Computed properties of LiAgScAlSe4 (Aem2)

LiAgScAlSe4 was modelled from LiAgAl2Se4 (I-4; itself a constructed crystal) by replacing 50% of the Al by Sc in an ordered pattern, then rearranging the Al and Ag atoms into a pattern of space group Aem2.

Method
VASP relaxed the cell in HSE06, with PBE PAW potentials (Li_sv, Al, Sc_sv, Se, Ag), a 520 eV cutoff, Gaussian smearing of 0.02 eV, 25% exact exchange screened at 0.2 1/Å, and energies, forces and stresses corrected to twice the k-points along each axis by r2SCAN's change. A copy was also relaxed with r2SCAN (VASP).

Computing times, on virtual CPUs of a shared Intel Xeon server
Method | k-points | One run
HSE06 (VASP) | 2×2×2 | 5.3 min on 16 CPUs
r2SCAN (VASP) | 4×4×3 | 4.8 min on 4 CPUs
PBE0 (VASP) | 2×2×2 | 5.5 min on 12 CPUs
One run is the wall time to compute the 16-atom cell from scratch, at fixed geometry with those k-points, plus any analysis of its bands, orbitals and charges, which differs between methods. Semilocal runs correct the energies, forces and stresses of HSE06 (VASP) for a coarse k-mesh, and a single run's time leaves them out.

The HSE06 k-mesh is coarse, which can put its gap about 0.05 eV off.

Structure
data_LiAgScAlSe4
_symmetry_space_group_name_H-M 'Aem2'
_symmetry_Int_Tables_number 39
_cell_length_a 8.452
_cell_length_b 8.171
_cell_length_c 11.873
_cell_angle_alpha 90
_cell_angle_beta 90
_cell_angle_gamma 90
loop_
_atom_site_label
_atom_site_fract_x
_atom_site_fract_y
_atom_site_fract_z
Li1 0.2475 0.25 0.7477
Sc1 0.2473 0.25 0.2488
Al1 0 0 0.4857
Ag1 0.5 0 0.0071
Se1 0.2339 0.0043 0.8783
Se2 0.0022 0.25 0.6064
Se3 0.4991 0.25 0.1477

Properties
Band gap (eV): HSE06 gives 1.59, r2SCAN gives 1.08
Formation energy (eV/atom): HSE06 gives −1.147, r2SCAN gives −1.148
Volume per atom (Å³): HSE06 gives 25.63, r2SCAN gives 25.45

In HSE06 the gap is indirect; the valence edge is mainly Se p and Ag d; the conduction edge is mainly Al s, Sc d and Se s. PBE0 typically makes a semiconductor's gap 0.5 eV too wide. The hybrid PBE0 in the program VASP disagrees on the band gap, giving 2.29 eV. PBEsol in the program Quantum ESPRESSO disagrees on the band gap, giving 0.67 eV.

Stability
At 0 K, the machine-learned potential PET-MAD-S 1.6 finds no imaginary vibration at the zone centre. In HSE06 another ordering, of space group C2, lies 57 meV/atom lower.